Relaxed structures from a DFT study of S substituting for Al at the Σ5 (310)[001] symmetric tilt grain boundary in L12 Al3Sc

They can include metastable forms and reference structures, such as a clean host or a free molecule. Learned potentials proposed many of the starting structures, and made any amorphous part.

A periodic cell (Al131SSc44), relaxed in r2SCAN with the first 24 atoms held:
176
Lattice="8.1732 0 0 4.0866 12.923 0 0 0 29.1493" pbc="T T T"
Al 3.065 8.679 0.652
Al 7.152 8.679 0.652
Al 3.065 2.18 0.864
Al 7.152 2.18 0.864
Al 1.022 0.281 1.239
Al 5.108 0.281 1.239
Al 5.108 6.674 1.205
Al 9.195 6.674 1.205
Al 3.065 4.714 1.862
Al 7.152 4.714 1.862
Sc 7.152 11.267 1.947
Sc 11.238 11.267 1.947
Al 3.065 8.885 27.265
Al 7.152 8.885 27.265
Al 3.065 2.257 27.366
Al 7.152 2.257 27.366
Sc 5.108 10.694 28.375
Sc 9.195 10.694 28.375
Al 7.152 12.734 28.604
Al 11.238 12.734 28.604
Sc 5.108 3.984 28.725
Sc 9.195 3.984 28.725
Al 3.065 6.12 28.768
Al 7.152 6.12 28.768
Al 5.107 9.316 2.433
Al 9.194 9.317 2.433
Al 1.022 2.924 2.506
Al 5.108 2.925 2.505
Sc 3.065 7.367 3.218
Sc 7.151 7.367 3.218
Al 3.064 0.927 3.258
Al 7.152 0.928 3.258
Al 5.107 5.441 3.85
Al 9.194 5.44 3.85
Al 5.107 11.918 3.853
Al 9.193 11.919 3.853
Sc 3.065 3.531 4.54
Sc 7.15 3.531 4.54
Al 7.151 9.963 4.493
Al 11.236 9.963 4.493
Al 5.107 8.032 5.147
Al 1.02 1.579 5.157
Al 5.106 1.578 5.156
Al 9.193 8.032 5.15
Al 3.064 6.101 5.813
Al 7.148 6.101 5.814
Sc 7.149 12.561 5.796
Sc 11.236 12.561 5.797
Al 5.106 10.616 6.437
Al 9.193 10.617 6.441
Al 5.106 4.17 6.47
Al 9.193 4.169 6.47
Al 3.065 2.223 7.114
Al 7.147 2.223 7.114
Sc 3.062 8.68 7.111
Sc 7.149 8.681 7.111
Al 1.019 0.291 7.742
Al 5.105 0.286 7.743
Al 5.106 6.745 7.74
Al 9.193 6.746 7.742
Sc 3.063 4.813 8.418
Sc 7.146 4.813 8.418
Al 7.143 11.269 8.379
Al 11.239 11.27 8.379
Al 1.018 2.877 9.045
Al 5.105 9.315 9.043
Al 5.103 2.869 9.07
Al 9.192 9.325 9.052
Sc 3.06 0.919 9.693
Sc 7.149 0.919 9.695
Al 3.064 7.386 9.742
Al 7.145 7.386 9.743
Al 5.105 11.935 10.334
Al 9.191 11.905 10.309
Al 5.103 5.491 10.354
Al 9.189 5.495 10.355
Sc 7.127 9.98 10.925
Sc 11.256 9.981 10.925
Al 3.059 3.475 11.005
Al 7.148 3.475 11.005
Al 1.018 1.593 11.597
Al 5.104 1.545 11.66
Al 5.105 8.087 11.779
Al 9.191 8.094 11.764
Al 7.215 12.476 12.29
Al 11.171 12.477 12.293
Sc 3.064 6.053 12.361
Sc 7.144 6.052 12.361
Al 5.102 4.067 12.672
Al 9.19 4.095 12.679
Al 5.105 10.648 12.796
Al 9.192 10.646 12.784
Sc 3.07 2.25 13.771
Sc 7.135 2.252 13.769
S 1.014 0.608 13.929
Al 5.104 0.173 14.03
Al 5.106 6.815 14.191
Al 9.192 6.831 14.178
Sc 3.082 8.989 14.162
Sc 7.127 8.988 14.161
Al 5.107 4.235 15.211
Al 9.196 4.259 15.214
Al 9.19 10.68 15.449
Al 5.106 10.754 15.467
Al 3.059 6.24 15.768
Al 7.154 6.24 15.767
Al 7.22 12.53 15.885
Al 11.166 12.529 15.882
Sc 1.02 1.581 16.411
Al 5.107 8.206 16.435
Sc 5.108 1.639 16.5
Al 9.195 8.173 16.458
Al 3.05 3.573 16.974
Al 7.164 3.575 16.975
Al 7.172 9.965 17.104
Al 11.212 9.963 17.103
Sc 5.107 5.544 17.776
Sc 9.194 5.544 17.789
Al 5.108 11.987 17.82
Al 9.194 11.962 17.839
Al 3.064 0.995 18.407
Al 7.152 0.995 18.407
Al 3.065 7.466 18.432
Al 7.151 7.466 18.432
Al 1.021 2.94 19.022
Al 5.109 2.946 19.045
Sc 5.107 9.392 19.108
Sc 9.194 9.367 19.142
Al 3.065 4.88 19.709
Al 7.15 4.881 19.709
Al 7.157 11.337 19.728
Al 11.23 11.337 19.728
Sc 1.022 0.355 20.345
Sc 5.108 0.358 20.361
Al 5.108 6.818 20.384
Al 9.195 6.813 20.392
Al 3.063 2.302 20.995
Al 7.153 2.302 20.995
Al 3.067 8.75 21.051
Al 7.149 8.749 21.051
Sc 5.109 4.242 21.67
Sc 9.195 4.245 21.667
Al 5.108 10.701 21.68
Al 9.195 10.701 21.691
Al 3.066 6.182 22.314
Al 7.151 6.182 22.313
Al 7.152 12.639 22.305
Al 11.24 12.639 22.305
Al 1.022 1.664 22.935
Al 5.108 1.663 22.939
Sc 5.109 8.121 22.996
Sc 9.196 8.12 22.997
Al 3.065 3.613 23.61
Al 7.153 3.614 23.61
Al 7.153 10.063 23.642
Al 11.239 10.064 23.642
Sc 5.109 12.018 24.247
Al 5.108 5.551 24.313
Al 9.195 5.55 24.312
Sc 9.195 12.02 24.25
Al 3.065 1.015 24.874
Al 7.153 1.014 24.874
Al 3.067 7.446 24.939
Al 7.153 7.446 24.939
Sc 1.022 2.956 25.481
Sc 5.108 2.956 25.48
Al 5.108 9.477 25.589
Al 9.195 9.476 25.59
Al 7.151 11.397 26.225
Al 11.238 11.397 26.225
Al 3.066 4.853 26.338
Al 7.151 4.854 26.338
Al 1.022 0.441 26.893
Al 5.108 0.441 26.894
Sc 5.108 6.893 26.94
Sc 9.195 6.893 26.94

A slab (Al131SSc44), relaxed in r2SCAN with the first 24 atoms held:
176
Lattice="8.1732 0 0 4.0866 12.923 0 0 0 42.1" pbc="T T F"
Al 3.065 2.261 19.645
Al 7.152 2.261 19.645
Al 3.065 8.894 19.55
Al 7.152 8.894 19.55
Sc 5.108 10.706 20.662
Sc 9.195 10.706 20.662
Al 7.152 12.741 20.888
Al 11.238 12.741 20.888
Sc 5.108 3.992 20.997
Sc 9.195 3.992 20.997
Al 3.065 6.126 21.046
Al 7.152 6.126 21.046
Al 3.065 8.679 22.084
Al 7.152 8.679 22.084
Al 3.065 2.187 22.296
Al 7.152 2.187 22.296
Al 5.108 6.667 22.637
Al 9.195 6.667 22.637
Al 1.022 0.276 22.675
Al 5.108 0.276 22.675
Al 3.065 4.716 23.289
Al 7.152 4.716 23.289
Sc 7.152 11.261 23.374
Sc 11.238 11.261 23.374
Al 5.108 6.749 6.494
Al 9.195 6.75 6.495
Sc 3.064 8.952 6.647
Sc 7.151 8.952 6.647
Al 5.104 4.3 7.477
Al 9.191 4.301 7.476
Al 5.11 10.804 7.565
Al 9.196 10.808 7.56
Al 7.151 12.477 8.047
Al 11.24 12.477 8.047
Al 3.066 6.316 8.169
Al 7.152 6.316 8.169
Sc 1.024 1.638 8.608
Sc 5.111 1.637 8.607
Al 5.105 8.255 8.775
Al 9.191 8.257 8.775
Al 3.063 3.639 9.278
Al 7.15 3.639 9.278
Al 7.153 10.036 9.413
Al 11.239 10.036 9.413
Al 5.109 11.981 10.048
Al 9.195 11.98 10.047
Sc 5.108 5.611 10.135
Sc 9.195 5.611 10.135
Al 3.065 1.012 10.6
Al 7.152 1.012 10.6
Al 3.066 7.519 10.753
Al 7.153 7.519 10.753
Al 1.024 2.968 11.286
Al 5.111 2.968 11.285
Sc 5.109 9.419 11.468
Sc 9.196 9.419 11.468
Al 3.066 4.885 12.009
Al 7.152 4.885 12.009
Al 7.152 11.374 11.992
Al 11.239 11.374 11.992
Sc 1.023 0.382 12.596
Sc 5.109 0.382 12.596
Al 5.109 6.838 12.708
Al 9.196 6.838 12.707
Al 3.066 2.324 13.254
Al 7.152 2.324 13.254
Al 3.064 8.786 13.364
Al 7.151 8.786 13.364
Sc 5.109 4.252 13.965
Sc 9.196 4.252 13.965
Al 5.11 10.738 13.975
Al 9.196 10.738 13.975
Al 3.066 6.196 14.623
Al 7.153 6.196 14.623
Al 7.153 12.67 14.571
Al 11.239 12.67 14.571
Al 1.022 1.679 15.209
Al 5.109 1.68 15.209
Sc 5.109 8.145 15.291
Sc 9.196 8.145 15.291
Al 3.066 3.627 15.897
Al 7.152 3.627 15.897
Al 7.152 10.089 15.929
Al 11.239 10.089 15.929
Sc 5.109 12.041 16.53
Sc 9.196 12.041 16.53
Al 5.109 5.564 16.608
Al 9.195 5.564 16.607
Al 3.065 1.031 17.149
Al 7.152 1.031 17.149
Al 3.065 7.459 17.228
Al 7.152 7.459 17.228
Sc 1.022 2.965 17.763
Sc 5.109 2.965 17.764
Al 5.109 9.494 17.878
Al 9.195 9.494 17.878
Al 7.153 11.413 18.507
Al 11.239 11.413 18.507
Al 3.066 4.864 18.621
Al 7.152 4.864 18.621
Al 1.022 0.453 19.177
Al 5.108 0.453 19.177
Sc 5.109 6.909 19.226
Sc 9.195 6.908 19.226
Al 1.02 2.923 23.927
Al 5.107 2.921 23.925
Al 5.109 9.309 23.869
Al 9.196 9.309 23.869
Sc 3.065 7.358 24.647
Sc 7.151 7.358 24.647
Al 3.063 0.911 24.684
Al 7.153 0.911 24.684
Al 5.108 5.437 25.281
Al 9.195 5.435 25.284
Al 5.109 11.897 25.284
Al 9.196 11.894 25.283
Sc 3.068 3.521 25.946
Sc 7.147 3.521 25.946
Al 7.153 9.943 25.929
Al 11.238 9.944 25.929
Al 1.022 1.559 26.573
Al 5.108 1.557 26.57
Al 5.109 8.021 26.589
Al 9.195 8.019 26.59
Al 3.06 6.092 27.249
Al 7.156 6.091 27.249
Sc 7.156 12.527 27.224
Sc 11.236 12.527 27.224
Al 9.195 4.15 27.869
Al 5.108 4.152 27.888
Al 5.109 10.589 27.892
Al 9.195 10.587 27.887
Al 3.063 2.202 28.508
Al 7.155 2.202 28.509
Sc 3.07 8.657 28.565
Sc 7.148 8.657 28.565
Al 1.023 0.26 29.151
Al 5.11 0.269 29.164
Al 5.109 6.74 29.223
Al 9.195 6.741 29.216
Sc 3.068 4.794 29.819
Sc 7.15 4.794 29.818
Al 7.15 11.237 29.85
Al 11.242 11.237 29.85
Al 1.024 2.838 30.407
Al 5.11 2.872 30.498
Al 9.195 9.289 30.534
Al 5.109 9.274 30.554
Sc 3.063 0.914 31.066
Sc 7.156 0.914 31.068
Al 3.079 7.359 31.25
Al 7.14 7.358 31.249
Al 9.196 5.399 31.741
Al 5.11 11.924 31.768
Al 9.196 11.936 31.761
Al 5.109 5.452 31.853
Al 3.088 3.476 32.368
Al 7.128 3.477 32.367
Sc 7.158 9.996 32.467
Sc 11.234 9.996 32.468
Al 1.025 1.524 33.02
Al 5.11 1.591 33.074
Al 9.195 7.994 33.101
Al 5.109 7.954 33.232
Sc 2.811 5.867 33.912
Sc 7.409 5.866 33.915
Al 7.164 12.624 33.879
Al 11.23 12.624 33.879
Al 5.109 4.115 34.251
Al 5.11 10.869 34.319
Al 9.197 10.922 34.321
Sc 2.799 2.536 35.058
Sc 7.423 2.536 35.057
S 9.196 4.499 35.356
Al 1.024 0.366 35.578
Al 5.11 0.571 35.608

A slab (Al131SSc44), relaxed in r2SCAN with the first 24 atoms held:
176
Lattice="8.1732 0 0 4.0866 12.923 0 0 0 42.1" pbc="T T F"
Al 3.065 2.261 19.645
Al 7.152 2.261 19.645
Al 3.065 8.894 19.55
Al 7.152 8.894 19.55
Sc 5.108 10.706 20.662
Sc 9.195 10.706 20.662
Al 7.152 12.741 20.888
Al 11.238 12.741 20.888
Sc 5.108 3.992 20.997
Sc 9.195 3.992 20.997
Al 3.065 6.126 21.046
Al 7.152 6.126 21.046
Al 3.065 8.679 22.084
Al 7.152 8.679 22.084
Al 3.065 2.187 22.296
Al 7.152 2.187 22.296
Al 5.108 6.667 22.637
Al 9.195 6.667 22.637
Al 1.022 0.276 22.675
Al 5.108 0.276 22.675
Al 3.065 4.716 23.289
Al 7.152 4.716 23.289
Sc 7.152 11.261 23.374
Sc 11.238 11.261 23.374
S 9.062 10.601 5.919
Al 5.078 6.822 6.486
Al 9.217 6.733 6.584
Sc 7.284 9.034 6.646
Sc 11.037 9.199 6.684
Al 5.085 4.337 7.48
Al 9.219 4.255 7.493
Al 7.915 12.022 7.502
Al 5.269 11.043 7.599
Al 11.148 12.403 8.058
Al 7.13 6.329 8.178
Al 3.088 6.355 8.21
Sc 1.058 1.542 8.562
Sc 5.088 1.617 8.602
Al 5.101 8.33 8.752
Al 9.204 8.247 8.855
Al 7.156 3.618 9.248
Al 3.065 3.617 9.298
Al 7.208 10.062 9.409
Al 11.214 10.058 9.451
Al 9.196 11.942 9.998
Sc 5.111 5.623 10.133
Sc 9.199 5.613 10.125
Al 5.09 12.002 10.089
Al 3.066 1.012 10.606
Al 7.152 1.004 10.582
Al 7.153 7.537 10.731
Al 3.072 7.534 10.761
Al 1.022 2.96 11.271
Al 5.115 2.967 11.277
Sc 5.124 9.433 11.452
Sc 9.187 9.421 11.49
Al 3.066 4.885 12.003
Al 7.156 4.881 11.998
Al 7.154 11.383 12.001
Al 11.237 11.374 11.98
Sc 1.018 0.39 12.623
Sc 5.113 0.382 12.595
Al 5.115 6.848 12.704
Al 9.195 6.834 12.708
Al 3.068 2.325 13.234
Al 7.15 2.325 13.247
Al 3.069 8.795 13.364
Al 7.147 8.79 13.365
Sc 5.11 4.257 13.956
Sc 9.196 4.252 13.962
Al 5.11 10.739 13.979
Al 9.195 10.74 13.982
Al 3.066 6.196 14.623
Al 7.153 6.196 14.623
Al 7.153 12.674 14.575
Al 11.239 12.672 14.57
Al 1.024 1.684 15.208
Al 5.108 1.682 15.203
Sc 5.11 8.144 15.295
Sc 9.196 8.144 15.293
Al 3.067 3.631 15.894
Al 7.152 3.63 15.895
Al 7.152 10.091 15.931
Al 11.241 10.089 15.933
Sc 5.109 12.044 16.533
Sc 9.196 12.043 16.53
Al 5.109 5.565 16.606
Al 9.195 5.565 16.606
Al 7.151 1.034 17.15
Al 3.066 1.033 17.15
Al 3.065 7.459 17.228
Al 7.153 7.458 17.229
Sc 1.023 2.965 17.763
Sc 5.109 2.966 17.762
Al 5.109 9.495 17.878
Al 9.195 9.495 17.878
Al 7.152 11.412 18.508
Al 11.239 11.413 18.508
Al 3.066 4.865 18.62
Al 7.152 4.865 18.62
Al 1.022 0.454 19.177
Al 5.109 0.454 19.177
Sc 5.109 6.91 19.225
Sc 9.195 6.909 19.226
Al 1.021 2.923 23.929
Al 5.107 2.923 23.929
Al 5.109 9.308 23.864
Al 9.196 9.308 23.864
Sc 3.065 7.354 24.644
Sc 7.151 7.354 24.644
Al 3.063 0.916 24.686
Al 7.151 0.915 24.686
Al 5.107 5.429 25.287
Al 9.194 5.429 25.287
Al 5.109 11.903 25.281
Al 9.196 11.904 25.281
Al 7.152 9.945 25.919
Al 11.238 9.945 25.919
Sc 3.063 3.515 25.958
Sc 7.15 3.515 25.958
Al 1.02 1.565 26.587
Al 5.107 1.564 26.586
Al 5.108 8.012 26.575
Al 9.195 8.012 26.575
Al 3.063 6.079 27.248
Al 7.15 6.079 27.248
Sc 7.152 12.541 27.221
Sc 11.238 12.541 27.221
Al 5.107 4.146 27.903
Al 9.193 4.146 27.903
Al 5.107 10.597 27.869
Al 9.194 10.597 27.869
Al 3.064 2.208 28.544
Al 7.15 2.208 28.544
Sc 3.065 8.654 28.533
Sc 7.151 8.654 28.533
Al 1.022 0.277 29.169
Al 5.108 0.277 29.169
Al 5.107 6.727 29.18
Al 9.194 6.727 29.18
Al 7.152 11.25 29.812
Al 11.238 11.25 29.812
Sc 3.064 4.791 29.866
Sc 7.151 4.791 29.866
Al 1.022 2.849 30.499
Al 5.108 2.849 30.499
Al 5.107 9.301 30.47
Al 9.194 9.301 30.47
Sc 3.065 0.907 31.114
Sc 7.151 0.907 31.114
Al 3.064 7.376 31.181
Al 7.151 7.376 31.181
Al 5.108 11.906 31.743
Al 9.195 11.906 31.743
Al 5.108 5.421 31.834
Al 9.195 5.422 31.834
Sc 7.152 9.973 32.369
Sc 11.239 9.973 32.369
Al 3.064 3.471 32.478
Al 7.15 3.471 32.478
Al 1.022 1.52 33.117
Al 5.108 1.52 33.117
Al 5.107 8.034 33.09
Al 9.193 8.034 33.09
Sc 3.064 6.075 33.779
Sc 7.151 6.075 33.779
Al 7.151 12.476 33.857
Al 11.238 12.476 33.857
Al 5.108 4.102 34.297
Al 9.194 4.102 34.297
Al 5.11 10.725 34.255
Al 9.197 10.725 34.255
Sc 3.064 2.188 35.085
Sc 7.151 2.188 35.085
Al 1.019 0.212 35.593
Al 5.106 0.212 35.593

A slab (Al131SSc44), relaxed in r2SCAN with the first 24 atoms held:
176
Lattice="8.1732 0 0 4.0866 12.923 0 0 0 42.1" pbc="T T F"
Al 3.065 2.261 19.645
Al 7.152 2.261 19.645
Al 3.065 8.894 19.55
Al 7.152 8.894 19.55
Sc 5.108 10.706 20.662
Sc 9.195 10.706 20.662
Al 7.152 12.741 20.888
Al 11.238 12.741 20.888
Sc 5.108 3.992 20.997
Sc 9.195 3.992 20.997
Al 3.065 6.126 21.046
Al 7.152 6.126 21.046
Al 3.065 8.679 22.084
Al 7.152 8.679 22.084
Al 3.065 2.187 22.296
Al 7.152 2.187 22.296
Al 5.108 6.667 22.637
Al 9.195 6.667 22.637
Al 1.022 0.276 22.675
Al 5.108 0.276 22.675
Al 3.065 4.716 23.289
Al 7.152 4.716 23.289
Sc 7.152 11.261 23.374
Sc 11.238 11.261 23.374
S 9.197 9.826 5.392
Al 5.111 6.731 6.525
Sc 3.086 8.973 6.582
Sc 7.136 8.973 6.583
Al 5.109 4.288 7.521
Al 9.198 10.826 7.525
Al 5.111 10.855 7.536
Al 9.195 4.32 7.581
Al 3.007 6.32 8.131
Al 7.214 6.319 8.131
Al 7.167 12.48 8.074
Al 11.227 12.48 8.075
Sc 1.023 1.613 8.608
Sc 5.11 1.624 8.605
Al 9.193 8.209 8.701
Al 5.107 8.258 8.772
Al 3.078 3.635 9.3
Al 7.138 3.637 9.303
Al 7.188 10.044 9.382
Al 11.205 10.041 9.38
Al 5.109 11.967 10.043
Sc 5.109 5.623 10.133
Sc 9.197 5.62 10.144
Al 9.196 11.974 10.072
Al 3.079 1.007 10.608
Al 7.14 1.006 10.607
Al 3.065 7.521 10.726
Al 7.154 7.523 10.725
Al 1.023 2.968 11.279
Al 5.111 2.964 11.29
Sc 5.109 9.419 11.459
Sc 9.197 9.414 11.457
Al 3.074 4.889 12.006
Al 7.145 4.889 12.006
Al 7.156 11.371 11.996
Al 11.236 11.372 11.997
Sc 1.023 0.384 12.581
Sc 5.109 0.383 12.618
Al 5.109 6.843 12.704
Al 9.198 6.844 12.708
Al 3.068 2.324 13.258
Al 7.151 2.325 13.257
Al 3.068 8.785 13.358
Al 7.149 8.785 13.358
Sc 5.11 4.255 13.968
Sc 9.196 4.255 13.957
Al 5.11 10.736 13.971
Al 9.196 10.736 13.975
Al 3.066 6.197 14.622
Al 7.153 6.198 14.622
Al 7.151 12.666 14.571
Al 11.241 12.666 14.572
Al 1.022 1.68 15.206
Al 5.109 1.679 15.212
Sc 5.11 8.142 15.293
Sc 9.196 8.146 15.29
Al 3.065 3.627 15.896
Al 7.154 3.627 15.896
Al 7.152 10.088 15.928
Al 11.24 10.088 15.927
Sc 5.109 12.04 16.53
Sc 9.196 12.04 16.534
Al 5.109 5.565 16.61
Al 9.196 5.565 16.606
Al 3.064 1.031 17.15
Al 7.152 1.031 17.151
Al 3.066 7.458 17.229
Al 7.152 7.458 17.229
Sc 1.022 2.965 17.762
Sc 5.109 2.964 17.762
Al 5.109 9.493 17.877
Al 9.196 9.494 17.878
Al 7.153 11.412 18.507
Al 11.239 11.412 18.507
Al 3.066 4.865 18.621
Al 7.152 4.865 18.622
Al 1.022 0.454 19.177
Al 5.109 0.454 19.178
Sc 5.109 6.91 19.227
Sc 9.195 6.909 19.227
Al 1.021 2.923 23.93
Al 5.107 2.923 23.929
Al 5.109 9.308 23.864
Al 9.196 9.308 23.864
Sc 3.065 7.354 24.644
Sc 7.152 7.354 24.644
Al 3.064 0.916 24.686
Al 7.151 0.916 24.686
Al 5.108 5.429 25.287
Al 9.194 5.429 25.287
Al 5.109 11.904 25.281
Al 9.196 11.904 25.281
Al 7.152 9.946 25.919
Al 11.239 9.946 25.919
Sc 3.063 3.516 25.958
Sc 7.15 3.516 25.958
Al 1.021 1.565 26.587
Al 5.107 1.565 26.587
Al 5.108 8.012 26.576
Al 9.195 8.012 26.576
Al 3.064 6.079 27.248
Al 7.15 6.079 27.248
Sc 7.152 12.541 27.221
Sc 11.239 12.541 27.221
Al 5.107 4.146 27.904
Al 9.194 4.146 27.904
Al 5.108 10.597 27.869
Al 9.194 10.597 27.869
Al 3.064 2.208 28.544
Al 7.15 2.208 28.544
Sc 3.065 8.655 28.533
Sc 7.152 8.655 28.533
Al 1.022 0.277 29.169
Al 5.109 0.277 29.169
Al 5.108 6.727 29.18
Al 9.194 6.727 29.18
Al 7.152 11.25 29.813
Al 11.239 11.25 29.813
Sc 3.064 4.791 29.866
Sc 7.151 4.791 29.866
Al 1.022 2.85 30.499
Al 5.109 2.85 30.499
Al 5.108 9.301 30.47
Al 9.194 9.301 30.47
Sc 3.065 0.907 31.114
Sc 7.152 0.907 31.114
Al 3.065 7.376 31.181
Al 7.151 7.376 31.181
Al 5.109 11.907 31.744
Al 9.195 11.907 31.744
Al 5.108 5.422 31.834
Al 9.195 5.422 31.834
Sc 7.152 9.973 32.369
Sc 11.239 9.973 32.37
Al 3.064 3.471 32.478
Al 7.151 3.471 32.478
Al 1.022 1.52 33.117
Al 5.108 1.52 33.117
Al 5.107 8.034 33.09
Al 9.194 8.034 33.09
Sc 3.064 6.076 33.779
Sc 7.151 6.076 33.779
Al 7.152 12.476 33.857
Al 11.238 12.476 33.857
Al 5.108 4.102 34.297
Al 9.195 4.102 34.297
Al 5.11 10.725 34.255
Al 9.197 10.725 34.255
Sc 3.064 2.188 35.085
Sc 7.151 2.188 35.085
Al 1.02 0.212 35.593
Al 5.106 0.213 35.593

A slab (Al131SSc44), relaxed in r2SCAN with the first 24 atoms held:
176
Lattice="8.1732 0 0 4.0866 12.923 0 0 0 42.1" pbc="T T F"
Al 3.065 2.261 19.645
Al 7.152 2.261 19.645
Al 3.065 8.894 19.55
Al 7.152 8.894 19.55
Sc 5.108 10.706 20.662
Sc 9.195 10.706 20.662
Al 7.152 12.741 20.888
Al 11.238 12.741 20.888
Sc 5.108 3.992 20.997
Sc 9.195 3.992 20.997
Al 3.065 6.126 21.046
Al 7.152 6.126 21.046
Al 3.065 8.679 22.084
Al 7.152 8.679 22.084
Al 3.065 2.187 22.296
Al 7.152 2.187 22.296
Al 5.108 6.667 22.637
Al 9.195 6.667 22.637
Al 1.022 0.276 22.675
Al 5.108 0.276 22.675
Al 3.065 4.716 23.289
Al 7.152 4.716 23.289
Sc 7.152 11.261 23.374
Sc 11.238 11.261 23.374
S 9.332 10.602 5.92
Al 5.141 6.821 6.486
Al 9.174 6.733 6.584
Sc 2.937 9.033 6.647
Sc 7.358 9.197 6.682
Al 5.134 4.337 7.481
Al 9.171 4.255 7.492
Al 10.48 12.023 7.503
Al 4.952 11.041 7.601
Al 7.247 12.405 8.06
Al 3.091 6.328 8.178
Al 7.133 6.353 8.21
Sc 0.992 1.543 8.563
Sc 5.127 1.617 8.603
Al 5.115 8.329 8.752
Al 9.184 8.246 8.854
Al 3.059 3.618 9.25
Al 7.15 3.617 9.298
Al 7.182 10.056 9.449
Al 11.19 10.062 9.411
Al 9.196 11.941 9.999
Sc 5.107 5.623 10.133
Sc 9.195 5.612 10.125
Al 5.13 12.002 10.088
Al 3.066 1.004 10.584
Al 7.152 1.012 10.604
Al 3.068 7.537 10.73
Al 7.149 7.532 10.76
Al 1.026 2.961 11.271
Al 5.107 2.966 11.278
Sc 5.098 9.433 11.452
Sc 9.206 9.42 11.49
Al 3.063 4.882 11.999
Al 7.153 4.884 12.003
Al 7.156 11.375 11.978
Al 11.238 11.382 12.003
Sc 1.028 0.39 12.623
Sc 5.106 0.382 12.596
Al 5.106 6.848 12.704
Al 9.199 6.834 12.708
Al 3.069 2.326 13.247
Al 7.15 2.325 13.235
Al 3.07 8.789 13.365
Al 7.147 8.795 13.364
Sc 5.109 4.257 13.957
Sc 9.197 4.252 13.962
Al 5.11 10.739 13.979
Al 9.199 10.74 13.982
Al 3.065 6.196 14.623
Al 7.153 6.196 14.622
Al 7.154 12.672 14.571
Al 11.239 12.674 14.574
Al 1.021 1.683 15.208
Al 5.111 1.682 15.202
Sc 5.109 8.145 15.295
Sc 9.197 8.144 15.293
Al 3.066 3.631 15.896
Al 7.152 3.63 15.893
Al 7.152 10.09 15.933
Al 11.241 10.091 15.931
Sc 5.11 12.044 16.533
Sc 9.196 12.044 16.53
Al 5.109 5.565 16.606
Al 9.195 5.565 16.607
Al 3.066 1.034 17.15
Al 7.151 1.033 17.15
Al 3.065 7.458 17.229
Al 7.153 7.459 17.229
Sc 1.021 2.965 17.763
Sc 5.11 2.966 17.762
Al 5.109 9.495 17.878
Al 9.195 9.495 17.878
Al 7.153 11.413 18.508
Al 11.24 11.413 18.508
Al 3.066 4.865 18.62
Al 7.152 4.866 18.62
Al 1.022 0.454 19.177
Al 5.108 0.454 19.177
Sc 5.109 6.91 19.226
Sc 9.195 6.91 19.226
Al 1.021 2.923 23.929
Al 5.107 2.923 23.929
Al 5.109 9.308 23.864
Al 9.196 9.308 23.864
Sc 3.065 7.354 24.644
Sc 7.151 7.354 24.644
Al 3.064 0.915 24.686
Al 7.151 0.916 24.686
Al 5.107 5.429 25.287
Al 9.194 5.429 25.287
Al 5.109 11.904 25.281
Al 9.196 11.904 25.281
Al 7.152 9.945 25.919
Al 11.238 9.945 25.919
Sc 3.063 3.515 25.958
Sc 7.15 3.516 25.958
Al 1.02 1.565 26.587
Al 5.107 1.565 26.587
Al 5.108 8.012 26.575
Al 9.195 8.012 26.575
Al 3.063 6.079 27.248
Al 7.15 6.079 27.248
Sc 7.152 12.541 27.221
Sc 11.238 12.541 27.221
Al 5.107 4.146 27.903
Al 9.193 4.146 27.903
Al 5.107 10.597 27.869
Al 9.194 10.597 27.869
Al 3.064 2.208 28.544
Al 7.15 2.208 28.544
Sc 3.065 8.655 28.533
Sc 7.151 8.655 28.533
Al 1.022 0.277 29.169
Al 5.108 0.277 29.169
Al 5.107 6.727 29.18
Al 9.194 6.727 29.18
Al 7.152 11.25 29.812
Al 11.238 11.25 29.812
Sc 3.064 4.791 29.866
Sc 7.151 4.791 29.866
Al 1.022 2.849 30.499
Al 5.108 2.849 30.499
Al 5.108 9.301 30.47
Al 9.194 9.301 30.47
Sc 3.065 0.907 31.114
Sc 7.151 0.907 31.114
Al 3.064 7.376 31.181
Al 7.151 7.376 31.181
Al 5.109 11.906 31.743
Al 9.195 11.906 31.743
Al 5.108 5.422 31.834
Al 9.195 5.422 31.834
Sc 7.152 9.973 32.369
Sc 11.239 9.973 32.369
Al 3.064 3.471 32.478
Al 7.15 3.471 32.478
Al 1.022 1.52 33.117
Al 5.108 1.52 33.117
Al 5.107 8.034 33.09
Al 9.193 8.034 33.09
Sc 3.064 6.075 33.779
Sc 7.151 6.075 33.779
Al 7.151 12.476 33.857
Al 11.238 12.476 33.857
Al 5.108 4.102 34.297
Al 9.194 4.102 34.297
Al 5.11 10.725 34.255
Al 9.197 10.725 34.255
Sc 3.064 2.188 35.085
Sc 7.151 2.188 35.085
Al 1.02 0.212 35.593
Al 5.106 0.212 35.593
